Relaxed surfaces of Nb3S3Se (P21/m)

Miller indices refer to the conventional cell with roughly a = 9.8 Å, b = 3.4 Å, c = 9.8 Å, beta = 120.0°. A slab's termination, or an adsorbate's site, needn't be the most stable one. Unless it was free, the lattice is the bulk crystal's, which may come from another functional.

A (10-1) slab (12 Nb, 12 S and 4 Se atoms), relaxed in r2SCAN+rVV10 with the first 11 atoms held:
28
Lattice="3.3896 0 0 0 9.554 0 0 0 30.2892" pbc="T T F"
Nb 2.542 2.76 11.592
Nb 0.847 8.216 12.533
Nb 2.542 5.907 12.746
Nb 0.847 1.81 13.687
S 2.542 3.572 13.928
S 2.542 9.446 14.067
S 0.847 6.582 14.392
Nb 0.847 8.723 15.897
Se 0.847 1.734 16.457
Se 2.542 7.405 17.329
Nb 2.542 0.416 17.888
Nb 0.847 4.269 7.518
Se 0.847 6.74 7.815
Se 2.542 2.81 8.755
Nb 2.542 5.43 9.297
S 2.542 7.539 10.879
S 0.847 4.674 11.2
S 0.847 1.002 11.342
S 2.542 2.49 19.476
S 0.847 5.488 19.747
S 0.847 9.183 19.718
Nb 2.542 7.262 20.05
Nb 0.847 3.211 21.118
Nb 2.542 0.796 21.256
Nb 0.847 6.229 22.053
S 2.542 7.972 22.456
S 2.542 4.453 22.664
S 0.847 1.511 22.873

A (100) slab (12 Nb, 12 S and 4 Se atoms), relaxed in r2SCAN+rVV10 with the first 10 atoms held:
28
Lattice="3.3896 0 0 0 9.6567 0 0 0 30.2357" pbc="T T F"
Nb 2.542 8.568 12.434
Nb 0.847 6.224 12.59
Nb 2.542 2.116 13.58
S 0.847 3.885 13.764
S 0.847 0.182 13.937
Se 2.542 6.862 14.429
Nb 2.542 9.266 15.807
S 2.542 2.052 16.196
S 0.847 8.22 17.245
Nb 0.847 1.006 17.635
Nb 2.542 4.232 7.484
S 2.542 6.587 7.66
S 0.847 3.048 8.784
Nb 0.847 5.539 9.136
Se 0.847 7.917 10.595
S 2.542 4.951 11.075
S 2.542 1.253 11.254
Nb 0.847 3.02 11.447
Se 0.847 3.331 19.101
S 2.542 0.372 19.517
S 2.542 6.318 19.562
Nb 0.847 8.099 19.829
Nb 2.542 4.044 20.938
Nb 0.847 1.577 21.025
Nb 2.542 7.084 21.854
S 0.847 8.837 22.233
S 0.847 5.303 22.458
Se 2.542 2.324 22.836

A (001) slab (12 Nb, 12 S and 4 Se atoms), relaxed in r2SCAN+rVV10 with the first 10 atoms held:
28
Lattice="3.3896 0 0 0 9.8599 0 0 0 29.8494" pbc="T T F"
Nb 0.847 8.489 12.334
Nb 2.542 6.201 12.574
Nb 0.847 1.871 13.495
S 2.542 9.787 13.797
Se 2.542 3.773 13.908
S 0.847 6.884 14.216
Nb 0.847 9.084 15.633
S 0.847 1.655 16.103
S 2.542 8.005 17.048
Nb 2.542 0.575 17.518
Nb 0.847 4.372 7.486
S 0.847 6.718 7.736
S 2.542 3.145 8.746
Nb 2.542 5.626 9.184
S 2.542 7.797 10.686
Se 0.847 1.065 10.995
S 0.847 4.904 11.094
Nb 2.542 2.962 11.42
S 2.542 2.688 19.046
Se 0.847 5.769 19.106
S 0.847 9.645 19.357
Nb 2.542 7.683 19.592
Nb 0.847 3.419 20.686
Nb 2.542 1.013 20.838
Nb 0.847 6.509 21.557
S 2.542 4.731 22.165
Se 2.542 8.361 22.172
S 0.847 1.74 22.455

A (101) slab (18 Nb, 18 S and 6 Se atoms), relaxed in r2SCAN+rVV10 with the first 20 atoms held:
42
Lattice="3.3896 0 0 0 17.0194 0 0 0 29.9678" pbc="T T F"
Nb 0.847 7.53 11.744
S 2.542 14.08 12.166
Nb 0.847 4.178 12.333
S 2.542 2.549 13.048
Se 2.542 8.993 13.027
Nb 2.542 11.764 13.035
S 0.847 6.077 13.921
Nb 0.847 13.882 13.933
Se 0.847 16.653 13.942
Nb 2.542 4.448 14.636
S 0.847 11.566 14.803
Nb 2.542 1.097 15.225
S 2.542 14.309 15.842
S 0.847 2.944 15.902
Nb 0.847 16.156 16.519
S 2.542 5.687 16.941
Nb 0.847 12.805 17.108
Se 2.542 0.6 17.802
Nb 2.542 3.371 17.811
S 2.542 11.175 17.823
S 2.542 5.38 7.297
Nb 0.847 12.644 7.704
S 2.542 10.957 8.209
Nb 2.542 3.246 8.311
Nb 0.847 5.208 9.096
S 0.847 14.577 9.058
Se 0.847 8.016 9.171
Nb 2.542 12.916 9.795
S 0.847 2.873 10.025
Nb 2.542 9.488 10.454
S 2.542 5.672 11.061
S 0.847 11.348 11.111
Se 0.847 8.356 18.655
Nb 0.847 5.544 18.754
S 0.847 14.672 18.788
Nb 2.542 12.985 19.377
S 0.847 3.247 19.576
Nb 2.542 9.855 20.019
S 2.542 5.928 20.703
S 0.847 11.683 20.778
Nb 0.847 7.733 21.11
Se 2.542 9.076 22.511
